Relaxed structures: P63mc AlN(10-10) on P42/ncm AuI(001)

6 cells of AlN(10-10) on 5 of AuI(001), with [1-210] along [110]; the film is strained by +1.4% and −2.5% in the plane and +0.4% along its normal. The learned potential PET-MAD placed the film on the substrate, for up to three pairs of terminations. DFT then relaxed up to 6 Å on each side of the interface, with the rest of the substrate held and the rest of the film rigid, and the same atoms of each slab alone.

The interface (84 Al, 30 Au, 30 I and 84 N atoms), relaxed in r2SCAN+rVV10:
228
Lattice="4.2777 4.2777 0 -12.8331 8.5554 0 0 0 51.2" pbc="T T F"
I 0 2.143 6.513
I -8.555 6.42 6.513
I -4.277 6.42 6.513
I 0 6.42 6.513
I -8.555 10.698 6.513
Au 1.066 1.072 8.677
Au -1.066 3.21 8.678
Au 3.212 3.21 8.678
Au -7.489 5.35 8.677
Au -3.212 5.35 8.677
Au 1.066 5.35 8.677
Au -9.621 7.488 8.678
Au -5.343 7.488 8.678
Au -1.066 7.488 8.678
Au -7.489 9.627 8.677
I -6.417 4.278 10.838
I -2.139 4.278 10.838
I 2.139 4.278 10.838
I -10.694 8.555 10.838
I -6.417 8.555 10.838
I 0 2.139 13.545
I -8.555 6.417 13.545
I -4.278 6.417 13.545
I 0 6.417 13.545
I -8.555 10.694 13.545
Au -1.069 1.069 15.692
Au -3.208 3.208 15.692
Au 1.069 3.208 15.692
Au -5.347 5.347 15.692
Au -1.069 5.347 15.692
Au -7.486 7.486 15.692
Au -3.208 7.486 15.692
Au -9.625 9.625 15.692
Au -5.347 9.625 15.692
Au -7.486 11.764 15.692
I -6.417 4.278 17.838
I -2.139 4.278 17.838
I 2.139 4.278 17.838
I -10.694 8.555 17.838
I -6.417 8.555 17.838
I -0.01 2.132 20.424
I -8.569 6.394 20.542
I 0.073 6.336 20.571
I -4.357 6.476 20.636
I -8.569 10.688 20.568
Au -11.778 9.576 22.546
Au -1.068 3.181 22.592
Au -3.128 5.27 22.607
Au -9.71 7.528 22.632
Au 3.151 3.16 22.72
Au -7.612 5.347 22.75
Au -1.008 7.407 22.709
Au -5.522 7.547 22.724
Au 1.094 5.27 22.772
Au -7.554 9.636 22.784
I -2.159 4.165 24.785
I -10.848 8.529 24.785
I -2.124 8.501 24.811
I 2.183 4.243 24.967
I -6.568 8.531 24.972
N -2.292 3.44 27.7
N -0.168 5.587 27.679
N -5.863 7.015 27.684
N -11.564 8.435 27.711
N -3.734 9.157 27.698
N -9.43 10.579 27.671
Al 1.078 4.342 27.809
Al -2.492 7.91 27.84
Al -8.19 9.338 27.833
Al -1.06 2.194 27.888
Al -4.632 5.772 27.872
Al -10.326 7.189 27.889
N 0.554 2.736 28.536
Al -3.813 2.806 28.477
N -5.157 4.157 28.541
Al -1.659 4.955 28.488
N -3.015 6.297 28.535
Al -7.372 6.379 28.482
N -8.713 7.731 28.541
Al -5.229 8.518 28.492
Al -10.928 9.951 28.485
Al -8.804 12.076 28.485
N 2.68 4.863 28.552
N -6.585 9.857 28.551
N -3.395 2.399 30.335
N -1.253 4.538 30.339
N -6.956 5.965 30.337
N -4.817 8.1 30.341
N -10.52 9.53 30.338
N -8.384 11.665 30.338
Al 0.086 3.203 30.367
Al -5.622 4.624 30.37
Al 2.216 5.336 30.371
Al -3.48 6.764 30.37
Al -9.182 8.195 30.372
Al -7.05 10.328 30.376
Al -2.753 3.896 31.241
Al -0.613 6.036 31.243
Al -6.316 7.461 31.244
Al -12.022 8.889 31.241
Al -4.177 9.602 31.242
Al -9.883 11.028 31.245
N -0.54 1.684 31.254
N 1.6 3.82 31.261
N -4.103 5.247 31.256
N -9.806 6.675 31.255
N -1.964 7.385 31.257
N -7.666 8.81 31.261
Al -0.978 2.123 33.044
N -2.323 3.467 33.034
Al 1.161 4.261 33.044
N -0.184 5.606 33.034
Al -4.543 5.687 33.044
N -5.888 7.032 33.034
Al -10.246 7.113 33.044
Al -2.404 7.826 33.044
N -11.591 8.458 33.034
N -3.749 9.171 33.034
Al -8.108 9.252 33.044
N -9.452 10.597 33.034
Al -3.83 2.835 33.953
N 0.529 2.755 33.963
N -5.175 4.18 33.963
N 2.668 4.893 33.963
Al -1.691 4.974 33.953
N -3.036 6.319 33.963
Al -7.394 6.399 33.953
N -8.739 7.745 33.963
Al -5.256 8.538 33.953
N -6.601 9.884 33.963
Al -10.959 9.964 33.953
Al -8.82 12.103 33.953
N -3.392 2.398 35.732
Al 0.091 3.192 35.742
N -1.253 4.537 35.732
Al -5.612 4.618 35.742
Al 2.23 5.331 35.742
N -6.957 5.962 35.732
Al -3.474 6.757 35.742
N -4.818 8.101 35.732
Al -9.177 8.183 35.742
N -10.522 9.527 35.732
Al -7.038 10.322 35.742
N -8.383 11.666 35.732
N -0.54 1.685 36.661
N 1.598 3.824 36.661
Al -2.76 3.904 36.651
N -4.105 5.25 36.661
Al -0.621 6.043 36.651
N -9.809 6.676 36.661
N -1.966 7.389 36.661
Al -6.325 7.469 36.651
N -7.67 8.815 36.661
Al -12.029 8.895 36.651
Al -4.186 9.608 36.651
Al -9.89 11.034 36.651
Al -0.978 2.123 38.44
N -2.323 3.467 38.43
Al 1.161 4.261 38.44
N -0.184 5.606 38.43
Al -4.543 5.687 38.44
N -5.888 7.032 38.43
Al -10.246 7.113 38.44
Al -2.404 7.826 38.44
N -11.591 8.458 38.43
N -3.749 9.171 38.43
Al -8.108 9.252 38.44
N -9.452 10.597 38.43
Al -3.83 2.835 39.349
Al -1.691 4.974 39.349
Al -7.394 6.399 39.349
Al -5.256 8.538 39.349
Al -10.959 9.964 39.349
Al -8.82 12.103 39.349
N 0.529 2.755 39.359
N -5.175 4.18 39.359
N 2.668 4.893 39.359
N -3.036 6.319 39.359
N -8.739 7.745 39.359
N -6.601 9.884 39.359
N -3.389 2.393 41.132
Al 0.099 3.184 41.144
N -1.25 4.532 41.132
Al -5.605 4.609 41.144
Al 2.238 5.322 41.144
N -6.953 5.957 41.132
Al -3.466 6.748 41.144
N -4.814 8.096 41.132
Al -9.17 8.174 41.144
N -10.518 9.522 41.132
Al -7.031 10.313 41.144
N -8.379 11.661 41.132
N -0.542 1.685 42.048
N 1.597 3.824 42.048
Al -2.772 3.915 42.004
N -4.106 5.25 42.048
Al -0.633 6.054 42.004
N -9.81 6.676 42.048
N -1.968 7.389 42.048
Al -6.337 7.48 42.004
N -7.671 8.815 42.048
Al -12.04 8.906 42.004
Al -4.198 9.619 42.004
Al -9.901 11.045 42.004
N -2.305 3.446 43.842
N -0.166 5.585 43.842
N -5.869 7.011 43.842
N -11.573 8.437 43.842
N -3.731 9.15 43.842
N -9.434 10.575 43.842
Al -0.958 2.1 43.911
Al 1.181 4.239 43.911
Al -4.523 5.665 43.911
Al -10.227 7.091 43.911
Al -2.384 7.804 43.911
Al -8.088 9.23 43.911
Al -3.924 2.927 44.497
Al -1.786 5.066 44.497
Al -7.489 6.492 44.497
Al -5.35 8.631 44.497
Al -11.054 10.057 44.497
Al -8.915 12.195 44.497
N 0.546 2.733 44.7
N -5.158 4.159 44.7
N 2.684 4.872 44.7
N -3.019 6.298 44.7
N -8.723 7.724 44.7
N -6.584 9.863 44.7

The strained slab of P63mc AlN(10-10) alone (84 Al and 84 N atoms), relaxed in r2SCAN+rVV10:
168
Lattice="4.2777 4.2777 0 -12.8331 8.5554 0 0 0 30.24" pbc="T T F"
N -2.307 3.446 6.599
N -0.168 5.585 6.599
N -5.872 7.011 6.599
N -11.576 8.437 6.599
N -3.733 9.15 6.599
N -9.437 10.575 6.599
Al -1.075 2.214 6.812
Al 1.064 4.353 6.812
Al -4.64 5.779 6.812
Al -10.344 7.205 6.812
Al -2.501 7.918 6.812
Al -8.205 9.344 6.812
Al -3.811 2.81 7.39
Al -1.672 4.949 7.39
Al -7.375 6.375 7.39
Al -5.236 8.514 7.39
Al -10.94 9.94 7.39
Al -8.801 12.079 7.39
N 0.546 2.731 7.473
N -5.157 4.157 7.473
N 2.685 4.87 7.472
N -3.018 6.296 7.473
N -8.722 7.722 7.473
N -6.583 9.861 7.473
N -3.395 2.395 9.258
Al 0.08 3.198 9.301
N -1.256 4.534 9.258
Al -5.623 4.624 9.301
Al 2.219 5.337 9.301
N -6.959 5.96 9.258
Al -3.484 6.763 9.301
N -4.82 8.099 9.258
Al -9.188 8.189 9.301
N -10.524 9.525 9.258
Al -7.049 10.327 9.301
N -8.385 11.664 9.258
N -0.54 1.679 10.184
N 1.599 3.818 10.184
Al -2.754 3.893 10.163
N -4.104 5.244 10.184
Al -0.615 6.032 10.163
N -9.808 6.67 10.184
N -1.965 7.383 10.184
Al -6.319 7.458 10.163
N -7.669 8.809 10.184
Al -12.022 8.884 10.163
Al -4.18 9.597 10.163
Al -9.883 11.023 10.163
Al -0.98 2.12 11.968
N -2.325 3.465 11.958
Al 1.159 4.259 11.968
N -0.186 5.604 11.958
Al -4.545 5.685 11.968
N -5.889 7.03 11.958
Al -10.248 7.111 11.968
Al -2.406 7.824 11.968
N -11.593 8.456 11.958
Al -8.11 9.25 11.968
N -3.751 9.169 11.958
N -9.454 10.595 11.958
Al -3.832 2.833 12.877
N 0.527 2.752 12.886
N -5.176 4.178 12.886
N 2.666 4.891 12.886
Al -1.693 4.972 12.877
N -3.038 6.317 12.886
Al -7.396 6.397 12.877
N -8.741 7.743 12.886
Al -5.257 8.536 12.877
N -6.602 9.882 12.886
Al -10.961 9.962 12.877
Al -8.822 12.101 12.877
N -3.394 2.396 14.656
Al 0.089 3.19 14.666
N -1.255 4.534 14.656
Al -5.614 4.616 14.666
Al 2.228 5.329 14.666
N -6.959 5.96 14.656
Al -3.475 6.755 14.666
N -4.82 8.099 14.656
Al -9.179 8.181 14.666
N -10.524 9.525 14.656
Al -7.04 10.319 14.666
N -8.385 11.664 14.656
N -0.542 1.683 15.584
N 1.597 3.822 15.584
Al -2.762 3.902 15.575
N -4.107 5.248 15.584
Al -0.623 6.041 15.575
N -9.811 6.674 15.584
N -1.968 7.387 15.584
Al -6.327 7.467 15.575
N -7.672 8.812 15.584
Al -12.03 8.893 15.575
Al -4.188 9.606 15.575
Al -9.892 11.032 15.575
Al -0.98 2.12 17.364
N -2.325 3.465 17.353
Al 1.159 4.259 17.364
N -0.186 5.604 17.353
Al -4.545 5.685 17.364
N -5.889 7.03 17.353
Al -10.248 7.111 17.364
Al -2.406 7.824 17.364
N -11.593 8.456 17.353
Al -8.11 9.25 17.364
N -3.751 9.169 17.353
N -9.454 10.595 17.353
Al -3.832 2.833 18.272
N 0.527 2.752 18.282
N -5.176 4.178 18.282
N 2.666 4.891 18.282
Al -1.693 4.972 18.272
N -3.038 6.317 18.282
Al -7.396 6.397 18.272
N -8.741 7.743 18.282
Al -5.257 8.536 18.272
N -6.602 9.882 18.282
Al -10.961 9.962 18.272
Al -8.822 12.101 18.272
N -3.39 2.391 20.055
Al 0.097 3.182 20.068
N -1.252 4.53 20.055
Al -5.607 4.607 20.068
Al 2.236 5.32 20.068
N -6.955 5.955 20.055
Al -3.468 6.746 20.068
N -4.816 8.094 20.055
Al -9.172 8.172 20.068
N -10.52 9.52 20.055
Al -7.033 10.311 20.068
N -8.381 11.659 20.055
Al -2.774 3.913 20.928
Al -0.635 6.052 20.928
Al -6.338 7.478 20.928
Al -12.042 8.904 20.928
Al -4.2 9.617 20.928
Al -9.903 11.043 20.928
N -0.544 1.683 20.972
N 1.595 3.822 20.972
N -4.108 5.248 20.972
N -9.812 6.674 20.972
N -1.969 7.387 20.972
N -7.673 8.812 20.972
Al -0.96 2.098 22.835
N -2.307 3.444 22.765
Al 1.179 4.237 22.835
N -0.168 5.583 22.765
Al -4.525 5.663 22.835
N -5.871 7.009 22.765
Al -10.229 7.089 22.835
Al -2.386 7.802 22.835
N -11.575 8.434 22.765
N -3.732 9.147 22.765
Al -8.09 9.228 22.835
N -9.436 10.573 22.765
Al -3.926 2.925 23.42
Al -1.788 5.064 23.42
Al -7.491 6.49 23.42
Al -5.352 8.629 23.42
Al -11.056 10.055 23.42
Al -8.917 12.193 23.42
N 0.544 2.731 23.624
N -5.16 4.157 23.624
N 2.683 4.87 23.624
N -3.021 6.296 23.624
N -8.725 7.722 23.624
N -6.586 9.861 23.624
